Relaxed structures from a DFT study of interstitial Cl in Zn2SnO4 (P4122)

They can include metastable forms and reference structures, such as a clean host or a free molecule. Learned potentials proposed many of the starting structures, and made any amorphous part.

A periodic cell (ClO160Sn40Zn80, charge +3), relaxed in r2SCAN:
281
Lattice="6.133 12.266 -8.6148 6.133 12.266 8.6148 12.266 -6.133 -8.6148" pbc="T T T"
O 18.361 7.727 -15.162
Zn 17.028 6.149 -15.086
O 16.83 3.274 -13.04
O 16.83 6.097 -12.99
O 16.816 9.338 -13.002
Sn 15.318 4.742 -12.947
O 13.816 6.091 -12.867
Zn 18.373 10.885 -12.883
O 13.836 9.347 -12.835
O 19.976 9.333 -12.807
Zn 16.825 7.702 -11.839
Zn 13.606 0.027 -10.877
O 15.21 4.535 -10.867
O 15.188 10.689 -10.85
Sn 13.697 3.09 -10.791
O 12.327 4.576 -10.833
Zn 13.635 6.152 -10.777
Sn 13.694 9.209 -10.765
O 12.327 10.724 -10.811
O 18.44 10.682 -10.803
O 12.352 1.567 -10.72
O 12.32 7.713 -10.712
O 15.183 7.705 -10.689
O 18.441 7.667 -10.709
Sn 19.802 9.173 -10.741
Zn 19.722 12.266 -10.727
O 18.446 13.846 -10.709
O 21.315 13.845 -10.677
O 15.237 1.564 -10.648
Zn 10.713 4.583 -9.691
Zn 16.837 4.584 -9.711
Zn 10.712 10.716 -9.705
Zn 16.817 10.7 -9.678
O 13.827 2.964 -8.706
O 13.834 6.189 -8.685
O 7.715 9.06 -8.693
O 13.847 9.053 -8.698
O 7.625 12.29 -8.67
O 13.863 12.306 -8.665
O 19.951 12.346 -8.662
O 19.979 15.199 -8.694
Zn 12.208 -4.748 -8.636
O 10.723 0.046 -8.565
O 13.914 0.025 -8.648
Zn 12.258 1.351 -8.638
Sn 15.255 1.518 -8.578
O 10.712 6.201 -8.563
O 16.821 6.156 -8.558
Zn 12.274 7.518 -8.617
Zn 18.393 7.48 -8.61
Sn 9.22 7.58 -8.617
Sn 15.335 7.558 -8.623
O 16.84 12.324 -8.558
O 10.716 12.409 -8.563
Zn 12.352 13.59 -8.592
Sn 15.35 13.7 -8.615
Zn 18.391 13.672 -8.612
Sn 21.463 13.703 -8.619
O 10.716 2.916 -8.546
O 16.82 9.042 -8.538
O 10.69 9.094 -8.533
O 16.812 15.206 -8.533
Zn 7.741 4.579 -7.561
Zn 19.905 10.709 -7.601
Zn 13.822 4.618 -7.524
Zn 7.676 10.659 -7.517
Zn 13.845 10.682 -7.531
Zn 19.943 16.846 -7.548
Zn 13.781 -1.537 -7.393
O 9.353 7.731 -6.551
O 15.475 7.69 -6.551
O 9.357 13.902 -6.568
O 9.338 -4.557 -6.545
Sn 10.813 -3.067 -6.455
O 15.528 1.484 -6.547
O 9.373 1.568 -6.55
O 12.247 1.554 -6.544
Sn 10.865 3.062 -6.479
Zn 10.902 6.141 -6.466
Zn 17.015 6.12 -6.462
O 6.064 7.709 -6.5
O 12.215 7.709 -6.524
O 18.33 7.675 -6.525
Sn 4.696 9.221 -6.493
Sn 10.846 9.21 -6.465
Sn 16.964 9.184 -6.469
Zn 17.03 12.267 -6.465
O 12.215 13.847 -6.522
O 21.629 13.835 -6.541
O 15.466 13.851 -6.547
O 18.315 13.853 -6.533
Sn 16.947 15.351 -6.463
Zn 17.03 18.41 -6.453
O 9.333 -1.578 -6.375
O 12.18 -1.559 -6.364
Zn 10.871 0.011 -6.448
O 9.365 4.545 -6.391
O 15.48 4.504 -6.388
O 12.22 4.571 -6.408
O 6.068 10.715 -6.41
O 9.346 10.72 -6.392
O 12.213 10.716 -6.415
O 15.479 10.678 -6.381
O 18.335 10.685 -6.42
Zn 10.906 12.257 -6.443
O 15.446 16.828 -6.372
O 18.334 16.838 -6.401
O 21.596 16.83 -6.392
O 12.177 16.863 -6.321
Sn 10.869 15.302 -6.205
Zn 19.939 13.88 -5.45
Zn 7.717 1.542 -5.402
Zn 7.709 7.69 -5.409
Zn 13.831 7.687 -5.393
Zn 7.659 13.839 -5.357
Zn 13.867 13.822 -5.36
Zn 19.949 19.977 -5.384
Zn 13.803 1.541 -5.343
Zn 6.241 4.704 -4.455
O 10.693 -0.057 -4.357
O 10.719 3.197 -4.408
O 16.83 3.183 -4.387
O 4.524 3.259 -4.435
O 10.721 6.078 -4.371
O 16.848 6.06 -4.365
O 16.822 9.334 -4.394
O 10.684 9.352 -4.398
O 10.691 12.225 -4.366
O 16.816 12.21 -4.365
O 19.892 12.237 -4.38
O 16.819 15.479 -4.39
O 16.824 18.351 -4.364
Zn 6.134 -1.368 -4.306
Sn 9.193 -1.432 -4.304
Sn 9.242 4.688 -4.323
Sn 15.342 4.693 -4.304
Zn 12.285 4.753 -4.314
O 7.738 6.071 -4.298
O 13.85 6.067 -4.266
O 19.941 9.308 -4.269
Sn 9.195 10.837 -4.316
Sn 15.322 10.827 -4.318
Zn 6.128 10.916 -4.317
Zn 12.262 10.89 -4.297
Zn 18.347 10.875 -4.32
O 7.696 12.211 -4.261
O 13.825 12.206 -4.256
Sn 15.33 16.972 -4.302
Zn 18.385 17.037 -4.312
O 7.699 -0.051 -4.248
O 13.815 -0.062 -4.215
O 7.746 3.186 -4.241
O 13.863 3.192 -4.229
O 4.533 6.079 -4.242
O 7.704 9.333 -4.235
O 13.839 9.336 -4.231
O 10.689 15.463 -4.215
O 13.834 15.474 -4.21
O 19.999 15.474 -4.231
Sn 9.18 16.974 -4.184
Zn 12.291 17.045 -4.194
O 10.697 18.334 -4.216
O 13.838 18.357 -4.231
Zn 10.727 7.698 -3.25
Zn 4.572 7.894 -3.273
Zn 4.598 1.598 -3.249
Zn 10.712 1.563 -3.239
Zn 16.843 7.691 -3.239
Zn 16.841 13.831 -3.247
Zn 16.85 19.967 -3.238
Zn 10.711 13.759 -3.127
Zn 10.715 19.998 -3.148
O 2.823 4.704 -2.468
O 6.312 4.615 -2.327
Zn 4.658 5.484 -2.312
Zn 7.521 0.011 -2.163
Sn 7.594 3.064 -2.16
Sn 13.7 3.068 -2.152
O 9.095 4.544 -2.248
O 12.336 4.571 -2.219
O 15.197 4.551 -2.243
Zn 7.64 6.141 -2.184
Zn 13.647 6.138 -2.162
Sn 7.573 9.187 -2.176
Sn 13.699 9.197 -2.16
Sn 19.852 9.222 -2.192
O 6.181 10.664 -2.214
O 9.054 10.681 -2.248
O 12.327 10.701 -2.211
O 15.195 10.686 -2.246
O 18.463 10.7 -2.208
O 9.028 16.807 -2.154
O 12.357 16.834 -2.152
O 15.204 16.822 -2.233
O 6.181 1.603 -2.061
O 9.063 1.573 -2.07
O 6.157 7.657 -2.079
O 9.059 7.701 -2.076
O 12.325 7.7 -2.103
O 15.204 7.713 -2.073
O 18.485 7.721 -2.083
Zn 7.502 12.247 -2.147
Zn 13.67 12.253 -2.149
O 9.036 13.816 -2.055
O 12.355 13.815 -2.074
O 15.216 13.841 -2.071
Sn 13.72 15.324 -2.134
Zn 13.684 18.406 -2.124
O 12.354 19.968 -2.086
O 15.21 19.999 -2.068
Sn 13.71 21.474 -2.146
O 2.987 1.662 -2.015
Zn 10.737 4.573 -1.074
Zn 16.831 4.58 -1.085
Zn 10.709 10.708 -1.085
Zn 16.831 10.703 -1.087
Zn 10.723 16.833 -1.055
Cl 3.842 4.45 -0.177
O 4.614 5.914 -0.181
O 7.696 2.929 -0.08
O 1.716 2.999 -0.085
O 13.826 6.193 -0.062
O 7.726 9.07 -0.097
O 13.847 9.062 -0.089
O 7.696 12.308 -0.053
O 13.856 12.317 -0.052
O 7.694 15.165 -0.069
O 13.872 15.187 -0.07
Sn 2.973 1.331 0.028
O 7.678 6.212 -0.045
Zn 12.27 7.512 -0.001
Zn 6.25 7.631 0.049
Sn 9.223 7.563 0.004
Sn 15.319 7.566 -0.001
Zn 12.284 13.616 0.002
Sn 9.197 13.683 0.006
Sn 15.351 13.69 -0.003
O 10.71 18.477 0.027
O 13.852 18.474 -0.039
Zn 12.28 19.783 -0.004
O 10.704 6.186 0.059
O 16.819 6.191 0.052
O 4.592 8.952 0.083
O 10.686 9.063 0.082
O 16.835 9.058 0.084
O 10.701 12.317 0.054
O 10.696 15.172 0.068
O 10.691 21.33 0.068
O 4.757 3.22 0.244
Zn 7.656 4.582 1.097
Zn 7.716 10.72 1.089
Zn 13.82 10.702 1.072
O 6.078 7.664 2.096
O 9.338 7.725 2.069
O 12.205 7.709 2.098
O 9.344 13.847 2.07
O 12.225 13.832 2.097
Sn 10.85 15.318 2.119
O 9.364 16.853 2.114
Zn 10.914 18.414 2.089
Sn 4.718 9.19 2.179
Sn 10.839 9.212 2.156
O 6.083 10.677 2.197
O 9.344 10.7 2.248
O 12.211 10.708 2.211
Zn 10.898 12.269 2.156
O 12.206 16.848 2.158
O 3.232 4.551 2.378
Zn 4.785 6.176 2.416
Zn 7.682 13.792 3.199
Zn 7.734 7.701 3.258
Sn 9.079 16.972 4.104
O 10.693 9.356 4.23
Sn 9.215 10.85 4.318
Zn 6.147 10.878 4.304
O 10.705 12.234 4.264
O 7.722 9.352 4.396
O 7.704 12.215 4.375
O 6.183 10.691 6.401
O 9.052 10.73 6.396
Zn 7.466 12.258 6.437

A periodic cell (ClO160Sn40Zn80, atomic moments summing to 0.9 μB), relaxed in r2SCAN:
281
Lattice="6.133 12.266 -8.6148 6.133 12.266 8.6148 12.266 -6.133 -8.6148" pbc="T T T"
Zn 17.017 6.127 -15.076
O 18.334 7.684 -15.13
O 16.821 3.206 -13
O 16.825 6.076 -12.973
O 16.819 9.313 -13.029
Sn 15.331 4.701 -12.919
O 13.836 6.082 -12.861
Zn 18.388 10.877 -12.92
O 13.821 9.338 -12.839
O 19.944 9.361 -12.819
Zn 16.839 7.689 -11.842
O 15.232 10.657 -10.906
Zn 13.652 0 -10.765
Sn 13.702 3.073 -10.762
O 12.333 4.579 -10.814
O 15.192 4.565 -10.848
Zn 13.651 6.149 -10.77
Sn 13.7 9.218 -10.763
Sn 19.822 9.202 -10.755
O 18.445 10.698 -10.818
O 12.345 10.754 -10.793
O 12.335 1.569 -10.713
O 15.197 1.585 -10.683
O 12.324 7.724 -10.714
O 15.19 7.721 -10.685
O 18.45 7.697 -10.707
Zn 19.749 12.271 -10.73
O 18.464 13.837 -10.717
O 21.328 13.857 -10.676
Zn 10.71 4.582 -9.696
Zn 16.828 4.581 -9.688
Zn 10.668 10.612 -9.728
Zn 16.844 10.709 -9.685
Zn 12.205 13.036 -9.024
O 14.005 12.212 -8.799
O 13.833 0.061 -8.673
O 13.845 2.931 -8.697
O 13.836 6.197 -8.673
O 7.723 9.069 -8.7
O 13.849 9.062 -8.698
O 7.689 12.329 -8.669
O 20.013 15.204 -8.691
Zn 12.247 -4.76 -8.63
O 10.704 0.056 -8.569
Zn 12.27 1.373 -8.622
Sn 15.332 1.437 -8.612
O 10.707 6.199 -8.566
O 16.834 6.196 -8.558
Zn 12.274 7.51 -8.619
Zn 18.402 7.509 -8.611
Sn 9.2 7.564 -8.612
Sn 15.337 7.569 -8.614
O 16.892 12.318 -8.563
O 19.985 12.334 -8.644
Sn 15.431 13.721 -8.643
Zn 18.451 13.656 -8.573
Sn 21.486 13.707 -8.614
O 10.693 2.926 -8.549
O 10.695 9.051 -8.525
O 16.82 9.064 -8.526
O 10.586 12.236 -8.507
O 16.985 15.167 -8.509
Zn 7.682 4.572 -7.55
Zn 13.815 -1.557 -7.545
Zn 13.83 4.577 -7.547
Zn 7.684 10.711 -7.541
Zn 13.858 10.682 -7.517
Zn 19.965 10.711 -7.528
Zn 19.96 16.839 -7.532
Cl 12.979 14.354 -7.339
O 9.348 1.579 -6.558
O 9.335 -4.561 -6.548
Sn 10.842 -3.077 -6.483
Zn 10.899 0 -6.473
O 12.213 1.569 -6.528
O 15.463 1.596 -6.541
Sn 10.844 3.071 -6.486
Zn 10.917 6.147 -6.477
Zn 17.022 6.138 -6.459
O 6.083 7.704 -6.52
O 9.346 7.718 -6.548
O 12.225 7.721 -6.528
O 15.477 7.712 -6.544
O 18.345 7.698 -6.514
Sn 4.712 9.204 -6.456
Sn 10.842 9.208 -6.452
Sn 16.976 9.198 -6.457
O 9.268 13.831 -6.514
O 15.585 13.803 -6.528
O 18.398 13.827 -6.467
O 21.631 13.845 -6.539
Zn 17.02 18.394 -6.459
O 9.337 -1.601 -6.415
O 12.199 -1.57 -6.415
O 9.346 4.56 -6.418
O 12.215 4.572 -6.422
O 15.469 4.567 -6.378
O 6.08 10.703 -6.398
O 12.194 10.742 -6.419
O 15.48 10.675 -6.354
O 18.348 10.697 -6.394
Zn 10.76 12.245 -6.366
Zn 17.05 12.274 -6.439
Sn 17.018 15.326 -6.436
Sn 10.733 15.361 -6.375
O 15.493 16.813 -6.353
O 18.361 16.849 -6.379
O 21.609 16.821 -6.373
O 12.148 16.87 -6.36
O 9.321 10.678 -6.347
O 11.822 13.74 -5.572
Zn 7.703 1.563 -5.411
Zn 13.817 1.58 -5.383
Zn 7.697 7.686 -5.396
Zn 13.833 7.686 -5.386
Zn 20.003 13.822 -5.36
Zn 19.957 19.95 -5.392
Zn 7.641 13.821 -5.329
Zn 13.951 13.795 -5.197
Sn 9.209 -1.475 -4.363
O 10.693 -0.078 -4.39
O 4.571 3.206 -4.393
O 10.698 3.213 -4.424
O 16.821 3.227 -4.387
Sn 9.208 4.726 -4.365
O 4.575 6.071 -4.358
O 10.718 6.09 -4.406
O 16.829 6.077 -4.361
O 10.683 9.306 -4.389
O 16.838 9.315 -4.383
O 16.837 15.477 -4.366
Zn 6.126 -1.371 -4.305
O 7.718 -0.081 -4.312
Sn 15.326 4.708 -4.307
Zn 6.137 4.756 -4.303
Zn 12.263 4.753 -4.306
O 7.689 6.077 -4.276
O 13.826 6.077 -4.253
Sn 9.156 10.769 -4.263
Sn 15.357 10.792 -4.279
Zn 6.113 10.89 -4.289
Zn 12.249 10.893 -4.284
Zn 18.416 10.885 -4.303
O 16.839 12.187 -4.331
O 10.594 15.586 -4.291
Sn 9.152 17.043 -4.262
Sn 15.344 16.976 -4.291
Zn 18.402 17.033 -4.289
Zn 12.23 17.056 -4.283
O 10.67 18.396 -4.337
O 16.838 18.35 -4.35
O 13.777 -0.017 -4.23
O 7.727 3.208 -4.25
O 13.843 3.216 -4.22
O 7.679 9.306 -4.202
O 13.84 9.325 -4.218
O 19.992 9.33 -4.223
O 10.631 12.102 -4.194
O 7.678 12.184 -4.231
O 13.859 12.152 -4.206
O 19.983 12.201 -4.239
O 13.871 15.489 -4.198
O 19.985 15.476 -4.214
O 13.832 18.343 -4.249
Zn 4.573 1.573 -3.251
Zn 10.764 1.554 -3.287
Zn 10.719 13.842 -3.262
Zn 4.575 7.69 -3.23
Zn 10.698 7.663 -3.22
Zn 16.838 7.674 -3.216
Zn 16.855 13.819 -3.225
Zn 10.699 19.997 -3.216
Zn 16.845 19.967 -3.238
Zn 7.723 0.005 -2.286
O 9.113 4.63 -2.333
O 6.261 1.571 -2.162
Sn 7.642 3.101 -2.189
O 2.938 4.547 -2.231
O 6.207 4.548 -2.193
O 12.315 4.561 -2.205
O 15.191 4.562 -2.236
Zn 7.527 6.13 -2.154
Sn 13.691 9.182 -2.15
Sn 19.838 9.198 -2.156
O 6.175 10.695 -2.195
O 9.021 10.654 -2.195
O 12.328 10.684 -2.185
O 15.201 10.656 -2.214
O 18.466 10.698 -2.209
O 12.327 16.846 -2.197
O 15.195 16.837 -2.22
O 9.015 16.862 -2.194
Zn 13.647 18.408 -2.154
Sn 13.695 21.467 -2.156
O 9.117 1.56 -2.123
Sn 13.696 3.071 -2.146
Zn 13.628 6.121 -2.149
O 6.179 7.677 -2.087
O 9.05 7.71 -2.062
O 12.314 7.685 -2.092
O 15.186 7.695 -2.068
O 18.467 7.693 -2.111
Sn 7.532 9.184 -2.125
Zn 13.637 12.249 -2.13
Zn 7.506 12.262 -2.143
O 12.333 13.838 -2.107
O 15.195 13.847 -2.074
O 9.053 13.858 -2.068
Sn 13.699 15.344 -2.14
O 12.326 19.971 -2.095
O 15.201 19.989 -2.068
O 2.951 1.581 -2.048
Zn 10.676 4.545 -1.06
Zn 16.836 4.577 -1.084
Zn 10.694 10.712 -1.086
Zn 16.852 10.699 -1.074
Zn 10.693 16.85 -1.088
Zn 4.581 4.564 -1.045
O 8.244 3.256 -0.27
O 1.513 2.927 -0.085
O 13.834 9.046 -0.08
O 7.699 9.057 -0.062
O 13.832 12.326 -0.052
O 7.707 15.196 -0.07
O 13.844 15.19 -0.079
O 13.834 18.462 -0.055
Sn 3.024 1.467 0.033
O 7.684 6.22 -0.039
O 13.822 6.185 -0.049
Zn 6.12 7.509 0.018
Zn 12.256 7.501 0.004
Sn 9.198 7.572 0.008
Sn 15.32 7.555 0
O 7.701 12.329 -0.049
O 10.699 12.328 0.048
Zn 12.262 13.644 -0.008
Sn 9.2 13.704 -0.005
Sn 15.338 13.696 -0.009
Zn 12.272 19.779 0.002
O 4.558 6.198 0.069
O 10.686 6.183 0.063
O 16.824 6.186 0.053
O 16.814 9.044 0.07
O 4.552 9.068 0.089
O 10.684 9.062 0.088
O 10.688 15.2 0.078
O 10.712 18.459 0.055
O 10.707 21.334 0.086
O 4.401 2.989 0.167
Zn 7.699 4.647 1.126
Zn 7.686 10.709 1.073
Zn 13.81 10.697 1.06
O 6.065 7.713 2.115
O 9.338 7.715 2.081
O 12.202 7.698 2.104
Zn 10.892 12.268 2.146
O 9.347 13.844 2.068
O 12.208 13.833 2.095
Sn 10.837 15.336 2.147
Zn 4.722 6.161 2.18
Sn 4.697 9.214 2.157
Sn 10.834 9.2 2.155
O 6.076 10.711 2.212
O 9.338 10.692 2.235
O 12.203 10.701 2.205
O 9.345 16.821 2.246
O 12.209 16.834 2.204
Zn 10.897 18.404 2.156
O 3.141 4.594 2.285
Zn 7.686 7.693 3.233
Zn 7.699 13.822 3.221
O 10.691 9.353 4.229
Sn 9.194 10.838 4.297
Zn 6.128 10.897 4.31
O 10.7 12.211 4.26
Sn 9.212 16.961 4.318
O 7.71 9.343 4.39
O 7.702 12.213 4.365
O 6.194 10.704 6.408
O 9.055 10.69 6.369
Zn 7.518 12.268 6.465

A periodic cell (ClO64Sn16Zn32, charge -1), relaxed in r2SCAN:
113
Lattice="6.133 6.133 -8.6148 6.133 -6.133 -8.6148 -6.133 6.133 -8.6148" pbc="T T T"
Zn 4.779 6.104 -23.677
O 6.098 4.563 -23.611
O 4.576 3.193 -21.578
Zn 6.189 4.695 -21.555
O 7.679 3.177 -21.511
Sn 3.104 4.693 -21.506
O 4.625 6.048 -21.531
Sn 7.627 2.919 -19.43
O 2.966 4.53 -19.446
O 6.274 4.472 -19.409
O 2.916 1.548 -19.29
O 6.139 1.544 -19.32
O 2.949 7.71 -19.321
Zn 4.609 4.544 -18.299
O 1.557 0.046 -17.276
O 1.568 2.923 -17.313
O 7.742 2.909 -17.333
O 1.593 6.176 -17.283
Sn 3.089 7.546 -17.262
O 1.607 9.046 -17.316
O 7.634 0.047 -17.185
O 4.544 0.068 -17.179
Sn 3.04 1.435 -17.214
Zn 6.129 1.407 -17.216
Sn 9.183 1.356 -17.205
O 4.615 6.197 -17.228
Zn 0.034 7.51 -17.185
O 10.692 -0.003 -17.15
O 4.546 2.92 -17.145
Zn 1.552 4.565 -16.139
Zn 1.561 10.685 -16.142
O 3.189 1.613 -15.159
O 3.243 7.69 -15.206
Zn 4.788 -0.005 -15.132
O -0.048 1.536 -15.088
O 9.343 1.534 -15.129
O 6.078 1.611 -15.137
Sn -1.438 3.025 -15.056
Sn 4.692 3.095 -15.081
O 6.084 4.587 -15.05
Zn 4.769 6.152 -15.069
O -0.028 7.697 -15.083
O -0.06 4.515 -15.007
O 3.209 4.586 -15
Zn -1.35 6.134 -15.018
Sn -1.402 9.186 -15.019
O 9.377 -1.572 -14.946
Zn 1.576 1.535 -13.951
Zn 7.682 1.548 -13.998
Zn 1.609 7.683 -14.04
O 4.64 -0.067 -13.156
Zn 6.168 -1.4 -12.975
O -1.592 3.196 -12.995
O 4.566 3.268 -13.03
O -1.59 6.044 -12.972
O 4.549 6.132 -12.975
Sn 3.158 -1.522 -12.923
O 1.604 -0.138 -12.874
O 7.732 -0.071 -12.863
Zn -0.001 4.716 -12.93
Sn 3.05 4.758 -12.918
Zn 6.102 4.8 -12.918
O 1.506 6.072 -12.942
O 7.749 -2.933 -12.833
O 1.596 3.211 -12.815
O 7.692 3.193 -12.83
Zn 4.649 1.629 -11.915
Zn -1.588 7.664 -11.851
Zn -1.538 1.568 -11.844
O 3.349 -2.495 -11.071
O -3.23 4.56 -10.855
O 2.846 4.78 -10.876
Sn 7.578 -3.094 -10.774
O 6.247 -1.577 -10.823
Cl 3.468 -0.073 -10.752
Zn 1.151 -0.015 -10.772
Zn 7.523 -0.013 -10.767
Sn 7.562 3.066 -10.757
O 6.163 4.547 -10.818
O -0.002 4.565 -10.824
O 6.168 -4.563 -10.709
O 6.228 1.548 -10.717
O 0.123 1.621 -10.738
Sn 1.468 3.177 -10.721
Zn 1.287 6.109 -10.75
O 2.831 7.416 -10.625
O 3.277 2.359 -10.5
Zn 4.484 4.491 -9.726
Zn -1.603 4.582 -9.686
Zn 4.687 -1.679 -9.609
O 1.593 0.115 -8.661
Zn 6.11 -4.804 -8.607
Zn 0.047 1.406 -8.59
Sn 3.144 1.491 -8.609
O -1.568 2.915 -8.582
O 1.538 2.934 -8.64
O 4.571 -3.29 -8.486
O 4.642 0.057 -8.375
O 4.665 2.958 -8.422
Zn 1.576 -1.549 -7.579
Zn 1.611 4.558 -7.497
O -0.037 1.55 -6.542
O 3.203 1.612 -6.521
Sn -1.394 3.066 -6.536
O -0.031 4.564 -6.465
O 3.188 -1.627 -6.368
O -2.927 4.508 -6.401
Zn 1.557 1.565 -5.395
O -1.439 3.164 -4.527
Sn 3.036 -1.451 -4.314
O 1.555 -0.059 -4.255
Zn -1.663 1.671 -3.164
Zn 1.328 -0.01 -2.15

A periodic cell (ClO64Sn16Zn32, charge +1), relaxed in r2SCAN:
113
Lattice="6.133 6.133 -8.6148 6.133 -6.133 -8.6148 -6.133 6.133 -8.6148" pbc="T T T"
Zn 4.768 6.133 -23.685
O 6.092 4.566 -23.636
O 4.562 3.203 -21.63
O 4.582 6.061 -21.593
O 7.761 3.297 -21.462
Sn 3.083 4.694 -21.519
Zn 6.163 4.783 -21.535
Zn 4.568 7.664 -20.465
O 2.944 4.542 -19.454
Sn 7.63 3.14 -19.355
O 6.227 4.602 -19.437
O 2.878 1.562 -19.291
O 6.018 1.797 -19.261
O 2.934 7.707 -19.307
O 9.095 1.641 -19.231
Zn 4.602 4.565 -18.309
O 1.575 0.066 -17.279
O 1.585 2.932 -17.299
O 7.708 2.948 -17.294
O 1.589 6.202 -17.265
Sn 3.103 7.565 -17.254
O 1.606 9.059 -17.301
O 4.593 0.071 -17.208
O 10.682 0.075 -17.17
Zn 0.011 1.382 -17.223
Sn 3.072 1.441 -17.227
Zn 6.133 1.443 -17.196
Sn 9.229 1.499 -17.192
O 4.588 6.184 -17.177
Zn 0.013 7.506 -17.227
O 7.709 0.109 -17.104
O 4.566 2.927 -17.14
Zn 1.562 4.584 -16.132
O 3.23 1.565 -15.163
O -0.072 7.727 -15.15
O 3.267 7.73 -15.193
Zn 4.781 0.002 -15.102
O -0.057 1.562 -15.132
O 6.089 1.571 -15.12
O 9.35 1.583 -15.136
Sn -1.434 3.061 -15.069
Sn 4.719 3.066 -15.076
Zn 4.771 6.136 -15.074
Sn -1.44 9.221 -15.086
O 3.231 -1.569 -15.007
O 6.095 -1.556 -15.014
O 9.355 -1.563 -14.976
O -0.076 4.548 -15.016
O 3.239 4.528 -15.012
O 6.082 4.576 -15.005
Zn -1.368 6.13 -15.05
Zn 1.609 7.967 -14.24
Zn 1.571 1.543 -14.04
Zn 7.698 1.54 -13.984
O 1.607 5.987 -13.422
O 4.569 -2.914 -13.013
O 4.613 -0.039 -12.992
O -1.599 3.18 -12.998
O 4.569 3.195 -13.001
Sn 3.098 4.655 -12.955
O -1.638 6.025 -12.983
O 4.54 6.075 -12.955
Sn 3.11 -1.386 -12.931
Zn 6.152 -1.38 -12.914
O 7.719 -0.068 -12.854
O 1.601 -0.025 -12.868
Zn -0.066 4.594 -12.921
Zn 6.124 4.765 -12.911
O 7.725 -2.931 -12.821
O 1.58 3.201 -12.848
O 7.686 3.185 -12.825
Cl 0.767 6.917 -12.085
Zn -1.762 7.702 -11.926
Zn 4.619 1.554 -11.845
O 2.941 4.531 -10.881
O -3.213 4.551 -10.853
O 2.978 -1.528 -10.845
O 6.202 -1.545 -10.814
Zn 1.414 -0.012 -10.758
Zn 7.533 0.003 -10.756
Sn 1.448 2.956 -10.803
Sn 7.569 3.068 -10.752
O 0.078 4.465 -10.804
O 6.194 4.569 -10.818
O 6.176 -4.555 -10.7
Sn 7.551 -3.057 -10.745
O 0.055 1.511 -10.72
O 2.966 1.552 -10.682
O 6.206 1.564 -10.692
Zn 1.524 5.76 -10.299
Zn 4.606 -1.532 -9.663
Zn -1.582 4.56 -9.692
Zn 4.618 4.588 -9.664
O 1.585 0.073 -8.659
O 1.604 2.943 -8.725
Zn 0.011 1.367 -8.61
Sn 3.085 1.443 -8.597
O 4.577 -3.179 -8.512
O 4.58 0.072 -8.528
O -1.543 2.927 -8.542
O 4.553 2.947 -8.535
Zn 1.561 -1.533 -7.517
Zn 1.589 4.513 -7.461
Zn -4.558 4.591 -7.545
O -0.041 1.57 -6.519
O 3.209 1.592 -6.532
Sn -1.4 3.079 -6.469
O 3.195 -1.595 -6.374
Zn 1.557 1.556 -5.375
Sn 3.014 -1.466 -4.317
O 1.544 -0.059 -4.247
Zn -1.561 1.581 -3.225
Zn 1.359 0.01 -2.148

A periodic cell (ClO64Sn16Zn32, atomic moments summing to 0.9 μB), relaxed in r2SCAN:
113
Lattice="6.133 6.133 -8.6148 6.133 -6.133 -8.6148 -6.133 6.133 -8.6148" pbc="T T T"
Zn 4.768 6.176 -23.661
O 6.075 4.604 -23.621
O 4.549 3.23 -21.609
O 4.569 6.101 -21.567
O 7.739 3.221 -21.46
Sn 3.068 4.735 -21.532
Zn 6.155 4.797 -21.546
O 2.917 4.553 -19.472
O 6.255 4.566 -19.474
Sn 7.607 3.068 -19.396
O 2.838 7.807 -19.356
O 2.924 1.593 -19.311
O 6.212 1.589 -19.346
O 9.082 1.58 -19.288
Zn 4.615 4.476 -18.475
O 4.666 6.559 -18.083
O 1.548 0.081 -17.292
O 7.713 0.078 -17.278
O 1.586 2.932 -17.318
O 7.724 2.938 -17.323
O 1.523 6.262 -17.305
Sn 3.049 7.655 -17.28
O 1.563 9.135 -17.303
O 4.574 0.041 -17.203
Zn 0.005 1.413 -17.211
Sn 3.074 1.411 -17.235
Zn 6.132 1.365 -17.233
Sn 9.205 1.454 -17.21
O 4.603 2.839 -17.153
O 10.707 0.089 -17.144
Cl 4.004 5.416 -16.326
Zn 1.463 4.587 -16.184
O 3.241 1.445 -15.163
O 3.161 7.859 -15.214
Zn 4.763 -0.009 -15.086
O 6.091 1.54 -15.11
O -0.045 1.604 -15.108
O 9.335 1.599 -15.138
Zn -1.38 6.165 -15.06
O -0.063 7.728 -15.118
Sn -1.422 9.232 -15.062
O 9.34 -1.553 -14.981
O 3.206 -1.525 -14.984
O 6.078 -1.55 -15.014
Sn 4.683 2.996 -15.04
Sn -1.439 3.085 -15.045
O -0.096 4.605 -15.007
O 6.175 4.431 -14.908
O 2.866 4.034 -14.81
Zn 5.343 6.223 -14.687
Zn 1.595 1.619 -13.988
Zn 7.692 1.587 -13.971
Zn 1.574 7.717 -14.017
O 4.562 -2.924 -13.016
O -1.601 3.233 -12.982
O 4.569 3.196 -12.959
O -1.582 6.096 -12.967
Sn 3.077 -1.406 -12.918
Zn 6.134 -1.362 -12.92
O 4.585 -0.052 -12.946
O 1.588 -0.03 -12.868
O 7.696 -0.038 -12.853
Sn 3.038 4.681 -12.908
Zn -0.007 4.768 -12.906
O 1.58 6.097 -12.88
O 4.559 6.053 -12.928
O 7.708 -2.891 -12.83
O 1.534 3.214 -12.769
O 7.703 3.225 -12.811
Zn 6.12 4.605 -12.812
Zn 4.565 1.545 -11.809
Zn -1.564 1.571 -11.781
Zn -1.546 7.706 -11.842
O -3.234 4.619 -10.856
Sn 7.561 -3.048 -10.76
O 2.95 -1.563 -10.843
O 6.195 -1.545 -10.811
Zn 1.386 0.038 -10.773
Zn 7.481 0.05 -10.772
O 0.144 1.635 -10.811
O 0.075 4.619 -10.811
O 2.95 4.596 -10.835
O 6.17 4.615 -10.779
Zn 1.389 6.166 -10.773
O 6.186 -4.545 -10.716
O 6.162 1.614 -10.69
Sn 1.464 3.124 -10.741
Sn 7.534 3.118 -10.741
O 2.94 1.598 -10.646
Zn 4.583 -1.535 -9.677
Zn -1.564 4.604 -9.735
Zn 4.564 4.604 -9.642
Zn 0.021 1.488 -8.675
O 1.588 2.96 -8.678
O 1.534 0.082 -8.632
Sn 3.061 1.44 -8.591
Zn 6.113 1.423 -8.605
O 4.559 -3.183 -8.51
O 4.557 0.075 -8.542
O -1.564 2.988 -8.542
O 4.545 2.951 -8.51
Zn 1.586 -1.578 -7.544
Zn -4.571 4.626 -7.517
Zn 1.56 4.611 -7.52
O 0.038 1.698 -6.556
O 3.225 1.6 -6.527
Sn -1.462 3.118 -6.477
O 3.2 -1.559 -6.371
Zn 1.657 1.625 -5.333
Sn 3.045 -1.405 -4.308
O 1.511 -0.045 -4.286
Zn -1.562 1.594 -3.212
Zn 1.374 0.038 -2.163
